Relaxed structures: Mo3Ga on amorphous ZrO2

The learned potential PET-MAD made the oxide and the electrode by melting and quenching. DFT then relaxed the atoms toward forces of 0.1 eV/Å.

A periodic stack of oxide and electrode (Ga19Mo55O84Zr42), relaxed in r2SCAN:
200
Lattice="10.5 0 0 0 10.5 0 0 0 26.1852" pbc="T T T"
Zr 2.237 2.418 0.113
Zr 2.052 7.94 0.143
Zr 9.717 0.061 0.247
O 0.433 8.998 0.383
Zr 7.579 2.767 0.526
Zr 9.878 5.492 0.55
O 3.43 3.919 0.698
O 3.752 6.421 1.05
O 3.488 1.079 1.123
O 0.893 3.823 1.117
O 1.075 6.401 1.094
O 5.881 9.485 1.111
O 0.856 1.152 1.222
O 6.367 6.939 1.326
O 3.149 8.967 1.446
O 6.157 1.587 1.642
O 6.048 4.208 1.637
O 8.754 4.131 1.677
O 8.61 9.244 1.713
O 8.706 1.325 1.788
Zr 2.407 5.109 2.08
O 9.146 6.61 2.103
Zr 4.716 7.873 2.331
Zr 2.414 0.224 2.613
Zr 10.337 2.589 2.616
Zr 7.166 10.42 2.569
Zr 7.365 5.7 2.709
Zr 5.495 2.942 3.251
Zr 9.558 8.254 3.295
O 3.681 4.119 3.396
O 0.894 9.245 3.372
O 2.971 6.698 3.501
O 4.012 1.488 3.626
O 1.527 1.818 3.571
O 0.657 4.389 3.57
O 5.546 6.489 3.713
O 5.939 9.061 3.708
O 3.463 9.474 3.942
O 7.053 4.098 4.036
O 8.044 7.077 4.214
O 6.525 1.164 4.253
O 9.382 2.174 4.329
O 8.488 9.773 4.261
O 0.315 6.99 4.788
Zr 2.049 8.133 4.779
Zr 4.839 0.119 4.989
Zr 2.79 2.743 5.05
Zr 4.18 5.567 5.072
O 4.939 3.538 5.395
Zr 0.319 5.046 5.392
Zr 6.582 7.742 5.388
Zr 8.571 0.915 5.537
O 2.381 4.773 5.689
O 8.976 4.614 5.941
O 3.672 7.384 5.972
O 3.471 1.103 6.141
O 6.037 5.916 6.13
Zr 7.071 4.079 6.154
O 1.26 2.486 6.276
O 5.887 9.504 6.309
O 1.991 9.333 6.368
O 10.077 0.374 6.734
O 7.391 2.14 6.706
Zr 1.571 0.674 7.145
Ga 8.589 8.066 7.607
Mo 3.08 8.119 7.898
Mo 6.428 9.478 8.267
Ga 4.357 5.892 8.591
Mo 7.45 1.355 8.706
Mo 9.355 10.452 8.694
Ga 9.829 6.254 8.901
Ga 0.713 8.608 8.951
Ga 8.304 4.187 9.148
Ga 6.907 6.669 9.139
Ga 4.965 2.084 9.209
Ga 3.462 10.414 9.422
Mo 2.046 6.471 9.639
Ga 2.814 3.799 9.751
Ga 1.575 1.486 9.892
Mo 4.762 8.211 9.884
Mo 5.8 4.475 10.149
Mo 7.936 8.829 10.283
Ga 9.696 2.053 10.394
Mo 0.227 4.509 10.738
Mo 5.795 0.078 10.93
Mo 7.141 2.642 11.041
Ga 0.008 9.847 11.082
Mo 0.152 7.154 11.319
Mo 8.247 5.69 11.425
Mo 3.819 5.408 11.505
Mo 4.282 2.416 11.752
Ga 2.785 7.94 11.807
Mo 8.197 0.467 11.915
Mo 6.224 7.396 11.851
Mo 2.424 0.146 12.111
Mo 1.577 3.024 12.326
Mo 8.868 8.459 12.711
Mo 9.149 3.135 12.876
Mo 6.209 4.442 13.02
Mo 1.748 5.667 13.042
Mo 4.557 9.692 12.991
Mo 0.084 0.728 13.353
Mo 6.166 1.733 13.437
Mo 4.455 6.725 13.599
Mo 0.846 8.552 13.637
Mo 9.658 5.809 13.662
Mo 3.735 3.823 13.975
Mo 6.927 9.476 13.963
Mo 7.249 6.659 14.078
Mo 2.949 1.238 14.323
Mo 0.694 3.348 14.881
Mo 8.299 1.141 14.979
Mo 2.977 8.918 14.998
Mo 8.07 3.754 15.103
Mo 9.396 8.697 15.3
Mo 0.764 6.433 15.528
Mo 5.33 0.349 15.682
Mo 0.729 0.565 15.668
Mo 3.117 5.722 15.713
Mo 5.202 8.12 15.739
Mo 5.629 2.888 15.78
Mo 5.628 5.453 15.92
Mo 8.032 6.536 16.387
Mo 2.898 2.76 16.519
Ga 1.134 8.712 16.786
Mo 7.509 9.396 16.805
Ga 9.893 4.729 16.942
Ga 9.706 2.229 17.035
Mo 3.195 10.246 17.234
Mo 7.293 1.35 17.605
Ga 7.326 4.174 17.635
Mo 1.923 4.584 17.659
Mo 3.902 7.157 17.853
Ga 9.888 7.319 17.883
Ga 4.789 1.724 18.046
Mo 4.711 4.438 18.123
Mo 5.438 9.559 18.247
Mo 6.295 6.958 18.254
O 2.1 0.132 19.072
Zr 2.193 2.091 19.459
O 10.339 6.655 19.621
O 7.458 0.873 19.668
O 2.937 7.438 19.724
O 2.045 4.429 19.808
O 0.282 2.448 20.014
O 8.738 4.073 20.166
O 4.908 4.459 20.242
O 6.938 6.763 20.197
Zr 3.034 9.341 20.32
O 5.216 9.572 20.335
Zr 8.832 2.022 20.481
Zr 0.122 4.753 20.549
Zr 6.868 4.774 20.666
Zr 3.407 5.748 20.805
O 3.578 1.647 20.93
Zr 5.698 1.079 21.015
O 8.54 8.825 21.246
O 1.131 9.277 21.183
Zr 10.235 7.798 21.299
O 6.95 2.728 21.398
Zr 6.51 8.287 21.495
O 1.449 6.295 21.784
O 4.68 7.187 22.006
O 9.323 6.079 22.081
O 9.196 1.127 22.316
O 0.366 3.861 22.347
O 6.717 10.248 22.29
O 3.097 4.396 22.435
O 3.357 9.472 22.404
O 1.53 1.37 22.721
O 6.653 5.131 22.669
O 5.148 1.837 22.861
Zr 3.237 2.444 23.046
Zr 1.417 9.927 23.181
O 10.261 8.606 23.261
Zr 8.565 9.81 23.251
O 7.36 7.887 23.45
O 8.52 3.566 23.502
Zr 1.513 5.226 23.535
Zr 6.448 3.232 23.618
Zr 10.182 2.406 23.737
Zr 8.341 5.75 23.787
Zr 4.077 8.022 23.81
O 10.434 0.363 24.479
O 1.628 3.263 24.515
O 4.686 3.925 24.475
O 2.648 6.612 24.581
O 10.295 5.312 24.716
O 2.494 9.119 24.728
O 5.252 9.391 24.81
O 3.448 1.416 24.88
O 5.409 6.837 25.014
O 6.466 1.773 25.239
O 8.096 9.795 25.268
O 7.067 4.407 25.416
O 9.302 2.253 25.685
O 8.423 6.732 25.654
Zr 6.883 8.128 25.76
Zr 5.015 0.551 25.961
Zr 5.077 5.087 26.053

A periodic stack of oxide and electrode (Ga19Mo55O84Zr42), relaxed in r2SCAN:
200
Lattice="10.5 0 0 0 10.5 0 0 0 25.7706" pbc="T T T"
Zr 6.35 8.252 0.164
Zr 7.677 1.64 0.43
Zr 3.709 10.373 0.352
Zr 3.392 3.257 0.506
O 10.425 5.184 0.639
O 6.819 10.256 0.864
O 7.041 3.598 0.975
O 5.477 6.514 1.035
O 1.526 2.624 1.184
Zr 9.506 6.759 1.245
O 4.553 8.836 1.339
O 9.442 2.563 1.358
O 1.928 10.36 1.476
O 4.341 1.514 1.602
O 1.908 7.512 1.766
O 7.711 8.048 1.798
O 3.662 4.701 1.873
O 10.006 10.329 1.974
Zr 3.788 7.153 2.288
O 8.367 5.489 2.541
O 7.409 1.476 2.583
Zr 8.018 9.833 2.602
Zr 0.499 1.872 2.741
Zr 7.88 3.514 2.92
Zr 1.167 8.95 3.01
O 9.933 7.613 3.189
Zr 5.359 1.176 3.477
O 5.733 3.26 3.742
O 3.153 8.679 3.692
O 6.264 9.884 3.745
O 2.077 2.907 3.849
O 9.684 3.021 3.904
Zr 3.64 4.36 3.86
O 4.791 6.211 3.967
O 1.016 0.358 4.054
O 2.251 5.785 4.096
Zr 8.527 6.501 4.293
O 8.816 10.094 4.522
O 3.804 0.818 4.757
O 7.797 4.44 4.839
O 7.208 7.698 5.171
O 0.997 8.57 5.285
O 6.482 1.339 5.432
O 9.854 5.862 5.614
Zr 3.172 9.506 5.59
O 3.991 3.421 5.691
Zr 1.389 6.377 5.732
Zr 2.301 2.213 5.764
Zr 5.29 7.03 5.763
Zr 7.087 9.933 5.767
Zr 9.602 3.696 5.935
Zr 10.439 10.354 5.862
Zr 6.204 3.357 5.984
O 0.069 1.894 6.074
O 3.204 7.395 6.138
O 1.253 4.234 6.238
O 5.18 9.109 6.172
O 1.966 0.307 6.551
O 5.931 5.321 6.557
O 8.798 9.85 6.981
O 7.961 3.156 7.052
Mo 1.891 4.64 8.179
Mo 3.111 6.947 8.192
Mo 5.053 8.869 8.419
Mo 5.172 5.627 8.463
Ga 5.166 1.058 8.556
Ga 7.188 7.485 8.613
Ga 2.738 9.848 8.694
Ga 1.275 1.871 8.809
Mo 8.924 9.51 8.96
Mo 7.245 3.141 9.153
Mo 3.942 3.384 9.156
Ga 9.915 3.889 9.285
Ga 9.359 1.423 9.818
Mo 8.146 5.566 10.058
Mo 0.647 6.192 10.094
Mo 0.642 9.951 10.084
Mo 7.189 10.441 10.473
Ga 1.589 3.794 10.645
Ga 3.387 5.626 10.576
Mo 3.012 1.455 10.692
Mo 2.815 8.088 10.712
Mo 5.807 4.638 10.838
Mo 5.601 7.365 10.801
Mo 4.646 9.883 10.792
Mo 8.706 7.878 10.943
Ga 5.598 2.046 11.005
Mo 8.102 2.902 11.544
Mo 0.591 1.917 12.033
Ga 0.558 8.044 11.998
Mo 9.303 10.276 12.043
Mo 3.557 3.508 12.304
Mo 9.971 4.482 12.307
Mo 2.041 10.192 12.346
Mo 7.466 5.908 12.587
Mo 1.681 5.579 12.674
Mo 6.824 8.861 12.738
Mo 4.615 6.203 13.003
Mo 4.35 0.871 13.059
Ga 4.199 8.754 13.165
Mo 6.887 1.206 13.303
Mo 5.823 3.65 13.331
Mo 9.357 7.212 13.729
Ga 9.385 2.212 14.031
Mo 2.037 7.665 14.136
Ga 0.303 0.033 14.174
Mo 1.9 2.288 14.227
Mo 8.264 10.051 14.612
Mo 8.424 4.629 14.7
Mo 3.284 4.844 14.962
Mo 4.479 2.296 15.137
Mo 7.194 7.506 15.056
Mo 2.706 10.04 15.127
Mo 5.569 10.125 15.248
Mo 5.982 5.055 15.414
Mo 0.5 5.529 15.393
Mo 7.178 2.31 15.636
Mo 4.432 7.615 15.607
Mo 10.142 8.597 15.861
Mo 0.57 1.446 16.352
Mo 1.686 7.304 16.73
Ga 9.689 3.686 16.931
Mo 8.94 6.376 16.895
Ga 8.715 0.613 17.057
Mo 1.817 3.554 17.093
Ga 3.161 1.238 17.289
Mo 3.693 5.717 17.294
Mo 7.324 8.921 17.283
Mo 4.825 3.543 17.422
Mo 5.88 0.718 17.463
Mo 4.139 9.247 17.493
Ga 7.379 4.278 17.605
Ga 6.152 6.598 17.567
Ga 1.539 9.811 17.595
Mo 9.71 8.698 18.277
O 2.34 6.607 18.743
O 9.564 6.647 19.114
Zr 0.7 5.335 19.159
O 1.6 3.417 19.307
O 4.846 3.142 19.391
O 7.833 8.559 19.415
O 4.074 8.882 19.465
O 8.424 2.015 19.58
O 5.924 0.816 19.829
Zr 7.845 0.052 19.859
Zr 10.439 2.237 19.955
O 10.035 10.438 19.951
Zr 6.7 3.135 20.236
Zr 3.347 7.226 20.454
Zr 4.107 0.146 20.639
Zr 3.329 3.772 20.607
O 9.922 4.01 20.7
O 4.538 5.641 20.665
Zr 8.225 6.915 20.731
O 2.815 1.669 20.828
O 7.316 5 20.992
O 1.922 5.406 21.008
O 1.797 8.167 21.329
Zr 0.412 9.63 21.546
O 6.54 7.539 21.731
O 9.527 8.161 21.67
O 5.221 3.53 21.81
O 4.314 8.801 21.879
O 0.07 1.46 21.974
O 7.72 10.294 21.954
O 7.71 2.446 22.054
O 5.071 0.71 22.373
O 2.273 10.283 22.418
Zr 5.683 5.786 22.456
O 2.788 3.495 22.598
Zr 8.752 4.14 22.641
O 8.735 6.165 22.725
O 3.574 6.504 22.916
Zr 6.076 9.347 22.883
Zr 2.081 1.66 23.099
Zr 1.841 5.316 23.217
Zr 2.81 8.427 23.345
Zr 8.802 0.983 23.35
Zr 5.446 2.476 23.51
O 0.112 4.329 23.485
O 10.177 9.751 23.494
O 6.837 4.402 23.624
O 1.081 7.181 23.673
Zr 9.355 7.762 23.834
O 7.566 8.777 24.211
O 6.801 1.278 24.342
O 5.796 6.733 24.255
O 8.893 2.848 24.416
O 0.828 1.513 24.633
O 3.64 1.586 24.631
O 4.835 9.287 24.557
O 2.227 9.501 24.95
O 4.891 3.845 25.025
O 2.139 4.251 25.016
O 9.043 0.463 25.328
Zr 0.152 3.461 25.505
O 8.113 6.489 25.494
Zr 6.444 5.196 25.566
O 10.115 8.275 25.747
Zr 0.385 10.169 25.728

A periodic stack of oxide and electrode (Ga19Mo55O84Zr42), relaxed in r2SCAN:
200
Lattice="10.5 0 0 0 10.5 0 0 0 26.3019" pbc="T T T"
O 4.062 3.441 0.02
O 9.113 4.389 0.05
Zr 8.195 9.46 0.035
O 4.484 10.374 -0.002
Zr 2.636 5.76 0.088
Zr 6.493 6.285 0.12
Zr 7.904 2.65 0.278
O 0.565 1.462 0.449
O 6.013 1.887 0.763
Zr 2.201 2.651 0.776
O 8.462 0.812 0.922
O 4.595 6.293 0.875
O 6.758 4.415 1.093
O 6.593 9.198 1.346
O 8.063 6.783 1.4
O 2.511 7.593 1.397
O 0.272 6.091 1.8
O 9.422 9.167 1.768
O 3.65 1.617 1.866
Zr 5.048 3.651 1.925
O 2.658 4.434 1.924
Zr 5.559 0.357 2.14
Zr 10.089 0.824 2.191
Zr 9.048 5.078 2.165
O 8.808 2.925 2.258
Zr 0.59 7.93 2.559
O 4.025 9.468 2.619
O 1.207 10.021 2.575
O 1.245 2.185 2.728
O 6.03 7.063 3.044
Zr 4.032 7.478 2.958
Zr 7.644 8.322 2.973
O 5.8 2.285 3.182
Zr 2.672 0.724 3.481
O 7.013 10.284 3.506
O 4.905 4.616 3.741
Zr 1.756 4.08 3.808
O 10.254 4.3 3.819
O 2.07 7.588 3.915
O 9.517 7.621 3.885
O 7.741 4.866 3.971
O 9.528 1.085 4.132
O 3.04 2.659 4.478
Zr 8.696 3.011 4.473
O 4.483 0.579 4.63
Zr 6.208 6.002 5.005
O 4.36 7.018 4.963
O 7.188 8.228 4.998
Zr 5.046 2.891 5.09
O 1.77 0.345 5.305
O 7.061 2.001 5.424
O 2.096 5.134 5.384
Zr 6.915 10.413 5.548
Zr 2.439 7.019 5.91
Zr 9.034 7.753 5.995
Zr 10.447 0.709 6.073
O 9.938 2.672 6.135
O 8.859 9.863 6.206
O 5.628 4.501 6.287
O 0.528 7.623 6.438
Zr 3.56 0.275 6.504
O 7.735 6.325 6.554
O 3.03 8.834 6.718
O 5.44 9.84 6.687
O 4.427 2.051 6.984
Mo 0.333 2.827 8.059
Ga 7.403 1.555 8.41
Mo 5.606 4.34 8.546
Ga 3.41 6.038 8.51
Mo 8.626 9.616 8.493
Ga 8.415 4.039 8.609
Mo 8.241 6.626 8.56
Mo 0.443 8.037 8.568
Ga 0.934 0.232 8.656
Mo 3.171 8.612 8.703
Mo 5.738 9.796 8.706
Ga 2.588 3.75 8.846
Mo 0.334 5.488 8.859
Mo 4.83 1.944 9.052
Mo 9.602 2.061 9.929
Mo 2.419 1.53 10.381
Mo 7.031 5.726 10.472
Mo 4.514 7.351 10.517
Mo 7.024 8.347 10.555
Mo 6.994 3.071 10.742
Mo 4.264 4.473 10.694
Mo 1.806 6.378 10.736
Mo 9.768 10.095 10.722
Mo 7.038 0.481 10.786
Mo 9.668 7.57 10.778
Mo 1.834 9.147 10.805
Mo 4.499 10.057 10.913
Mo 9.455 4.909 10.977
Mo 1.143 3.645 11.109
Ga 4.775 2.047 11.77
Mo 0.506 0.986 12.555
Mo 8.387 1.86 12.688
Mo 5.662 6.279 12.708
Mo 5.77 8.87 12.838
Mo 3.09 0.213 12.884
Ga 7.702 4.461 12.908
Ga 3.202 8.021 12.881
Mo 8.523 9.567 12.924
Ga 3.116 5.462 12.967
Mo 8.324 6.994 12.979
Mo 2.632 2.899 13.079
Mo 0.478 6.034 13.198
Mo 0.602 8.77 13.171
Ga 10.392 3.43 13.529
Mo 6.252 0.802 13.651
Mo 5.224 3.883 13.788
Mo 9.405 0.391 15.041
Mo 1.616 0.883 14.972
Ga 4.112 1.757 15.127
Mo 7.9 3.035 15.095
Mo 4.571 6.788 15.085
Ga 6.987 8.995 15.14
Mo 4.045 9.486 15.127
Mo 7.184 5.958 15.153
Mo 1.946 6.863 15.249
Mo 9.524 8.03 15.172
Mo 2.29 4.218 15.268
Mo 9.785 5.283 15.348
Ga 0.05 2.856 16.106
Mo 6.342 0.89 16.319
Mo 5.457 3.776 16.302
Mo 1.121 9.241 16.298
Mo 8.121 7.353 17.116
Mo 3.24 0.019 17.222
Ga 2.609 2.544 17.252
Ga 7.909 4.665 17.322
Ga 0.268 6.859 17.281
Mo 8.349 2.038 17.412
Mo 3.446 5.173 17.445
Ga 3.196 7.855 17.422
Ga 5.63 9.011 17.437
Mo 8.405 9.97 17.358
Ga 0.341 0.796 17.615
Mo 5.591 6.221 17.564
Zr 6.314 1.021 19.282
O 7.786 2.459 19.429
O 3.059 4.775 19.536
O 7.942 10.187 19.485
O 5.675 6.417 19.602
Zr 5.042 4.551 20.121
O 1.184 6.925 20.069
O 5.033 2.442 20.205
O 0.262 10.06 20.412
O 0.236 3.074 20.542
Zr 5.653 8.187 20.531
Zr 1.284 4.982 20.563
O 5.412 10.287 20.66
O 9.644 5.293 20.857
Zr 1.74 8.616 20.929
Zr 8.665 3.292 21.029
O 3.698 7.807 20.976
O 7.727 7.809 20.959
O 2.706 0.1 21.076
Zr 8.871 9.61 21.167
O 7.03 4.774 21.287
Zr 0.938 1.304 21.437
Zr 4.248 1.234 21.762
O 9.236 1.327 21.86
O 2.622 2.504 21.877
O 4.596 5.076 22.079
Zr 8.679 6.365 22.111
O 9.986 8.089 22.144
O 6.871 2.31 22.158
O 1.905 5.205 22.411
O 5.644 7.715 22.581
O 7.534 9.883 22.733
O 2.06 8.036 22.861
O 0.747 0.003 23.014
Zr 3.738 6.829 22.966
O 8.589 4.173 23.084
Zr 6.245 4.122 23.173
O 4.829 0.317 23.533
Zr 7.858 1.264 23.526
O 0.698 2.838 23.545
O 4.54 2.858 23.496
Zr 2.653 3.674 23.668
O 9.835 6.318 23.971
Zr 5.941 9.129 24.033
Zr 0.439 8.219 24.09
O 3.483 5.438 24.518
Zr 9.998 4.317 24.566
O 6.527 5.48 24.601
Zr 0.646 1 24.739
O 4.221 8.08 24.681
O 6.72 2.696 24.755
O 9.223 2.093 24.902
O 9.668 9.628 24.95
O 6.965 0.162 25.111
O 2.61 1.823 25.074
Zr 4.864 1.668 25.287
O 7.099 8.004 25.308
O 1.668 9.743 25.324
O 1.597 7.166 25.411
O 1.422 4.208 25.658
Zr 3.137 8.911 26.183

A periodic stack of oxide and electrode (Ga19Mo55O84Zr42), relaxed in r2SCAN:
200
Lattice="10.5 0 0 0 10.5 0 0 0 25.4902" pbc="T T T"
O 4.654 2.298 0.062
Zr 7.184 5.396 0.328
Zr 9.095 8.71 0.275
Zr 3.801 7.098 0.423
O 5.035 8.786 0.501
O 2.739 0.168 0.682
Zr 10.055 3.678 0.671
O 8.632 2.009 0.765
O 1.303 2.37 0.981
O 1.052 4.907 1.036
O 7.624 7.352 1.019
O 2.061 7.935 1.047
O 5.341 5.964 1.126
Zr 6.547 2.061 1.157
O 0.125 10.141 1.197
O 10.055 7.518 1.666
O 5.372 0.56 1.758
O 8.068 9.833 1.825
O 6.504 3.982 1.854
O 8.694 4.976 1.874
O 3.471 3.571 2.055
Zr 6.153 9.246 2.218
Zr 1.197 6.375 2.342
Zr 2.011 9.605 2.276
Zr 9.478 0.879 2.541
O 3.382 6.517 2.597
O 10.007 2.921 2.772
Zr 4.785 4.857 2.857
Zr 8.494 6.884 2.941
O 7.551 1.772 3.115
Zr 1.824 2.704 3.174
O 3.78 9.381 3.319
O 1.104 0.682 3.361
O 6.4 7.62 3.397
Zr 7.992 3.764 3.53
O 1.84 4.671 3.76
O 10.305 6.128 3.827
O 1.478 8.132 3.766
O 5.811 3.548 4.16
O 6.255 10.171 4.224
O 7.699 5.552 4.386
O 9.305 0.539 4.515
O 3.368 1.993 4.451
O 8.751 8.146 4.51
Zr 3.439 7.347 4.59
O 4.365 5.533 4.788
Zr 4.16 0.153 5.071
O 0.789 2.728 5.162
Zr 7.497 1.125 5.315
Zr 6.816 8.414 5.309
Zr 0.125 7.638 5.35
O 8.355 3.147 5.537
Zr 1.102 4.672 5.614
O 4.735 8.464 5.619
Zr 0.559 0.728 5.743
Zr 4.612 3.492 5.833
O 2.329 10.124 5.83
O 1.986 6.729 5.893
O 5.476 1.488 6.016
O 10.291 9.38 6.208
O 9.96 5.793 6.274
O 2.763 4.173 6.593
Zr 7.906 5.254 6.577
O 7.455 9.91 6.591
O 7.02 7.066 6.772
O 6.127 4.248 6.914
Mo 9.047 2.625 7.514
Mo 2.453 9.852 7.969
Mo 5.123 0.963 8.101
Mo 7.982 0.566 8.247
Ga 2.607 1.879 8.154
Ga 4.771 8.801 8.185
Mo 10.303 9.201 8.207
Ga 10.102 6.554 8.3
Mo 6.963 3.21 8.508
Ga 2.726 4.781 8.499
Mo 2.119 7.442 8.455
Mo 7.765 8.103 8.459
Mo 0.326 1.076 9.101
Ga 0.131 3.756 9.231
Mo 4.506 3.119 9.373
Mo 8.417 5.18 9.64
Ga 6.091 6.556 9.947
Mo 6.277 9.214 10.304
Mo 3.342 0.313 10.4
Mo 6.19 1.264 10.445
Mo 1.151 5.882 10.382
Mo 3.631 8.146 10.412
Mo 0.971 8.99 10.512
Mo 2.217 2.933 10.586
Mo 9.056 7.678 10.61
Mo 8.851 10.247 10.624
Mo 8.697 2.404 10.672
Mo 3.813 5.299 10.882
Mo 6.419 4.163 11.075
Mo 0.788 1.178 11.638
Mo 10.086 4.108 11.92
Mo 4.695 2.637 12.108
Ga 8.084 5.877 12.331
Mo 5.302 7.193 12.514
Mo 0.063 6.943 12.725
Mo 2.61 6.995 12.652
Mo 7.527 8.434 12.708
Mo 4.724 9.98 12.671
Mo 7.112 0.622 12.776
Mo 2.108 4.26 12.762
Mo 2.227 9.524 12.77
Mo 9.966 9.513 12.988
Ga 9.347 1.666 13.155
Ga 2.734 1.54 13.343
Mo 7.273 3.524 13.39
Mo 4.463 4.786 13.785
Mo 5.261 1.51 14.404
Ga 0.528 3.026 14.388
Mo 9.531 5.092 14.545
Mo 6.584 5.975 14.499
Ga 1.294 8.317 14.836
Mo 3.972 7.528 14.873
Mo 8.839 7.593 14.941
Mo 6.125 9.075 14.88
Mo 0.71 0.524 15.02
Mo 1.678 5.55 15.047
Mo 8.507 10.277 15.063
Mo 8.322 2.437 15.439
Mo 3.268 10.45 15.406
Mo 3.008 3.171 15.516
Ga 5.763 3.503 15.993
Mo 7.962 4.866 16.572
Ga 6.447 0.757 16.727
Mo 4.008 5.338 16.795
Ga 6.107 6.971 16.765
Mo 10.305 9.138 16.805
Mo 0.195 3.756 16.903
Ga 10.218 6.385 16.881
Mo 2.347 7.118 16.932
Ga 4.453 8.942 17.043
Ga 9.775 1.171 17.169
Ga 7.71 8.877 17.226
Ga 1.967 1.442 17.265
Mo 7.867 2.78 17.939
O 7.959 4.89 18.742
O 0.242 9.259 18.861
O 0.552 4.131 19.036
O 4.059 5.034 18.953
O 2.243 7.16 19.006
O 4.593 8.866 18.954
Zr 2.549 3.589 19.304
Zr 3.743 0.35 19.367
O 6.299 2.814 19.443
Zr 6.108 4.848 19.642
O 6.092 6.89 19.558
Zr 10.099 0.432 19.944
O 8.871 2.349 19.88
Zr 6.548 8.891 19.942
Zr 4.022 7.044 19.973
O 8.157 10.246 20.03
O 3.646 2.177 20.068
Zr 9.388 4.425 20.119
Zr 0.694 7.757 20.132
O 5.618 0.213 20.359
O 2.625 9.872 20.641
Zr 7.127 1.505 20.746
O 9.974 6.335 20.991
O 0.772 1.645 21.074
O 2.207 4.229 21.316
O 7.309 4.703 21.289
O 4.873 8.291 21.436
O 10.482 9.251 21.373
O 4.743 5.502 21.481
O 2.338 7.253 21.585
O 7.421 8.288 21.768
O 9.739 3.948 22.115
O 8.598 0.772 22.267
O 6.675 2.347 22.539
Zr 1.035 2.982 22.455
Zr 3.041 9.088 22.455
Zr 8.971 9.286 22.702
Zr 6.08 4.272 22.905
Zr 3.115 5.57 22.868
Zr 9.947 5.806 23.149
Zr 5.967 8.054 23.258
O 4.717 9.869 23.442
O 4.185 3.942 23.472
O 1.191 5.05 23.507
O 1.791 9.936 23.717
O 3.877 7.418 23.76
O 6.452 6.108 23.933
O 9.839 7.74 23.886
Zr 8.166 1.758 24.014
O 2.219 2.167 23.991
O 10.208 2.467 24.291
O 7.494 8.844 24.26
O 9.518 10.407 24.457
O 7.033 3.567 24.738
O 9.127 5.106 24.83
Zr 0.952 0.729 24.983
O 6.672 0.817 24.974
O 3.135 5.417 25.088
Zr 4.58 0.261 25.245
Zr 3.028 3.425 25.443
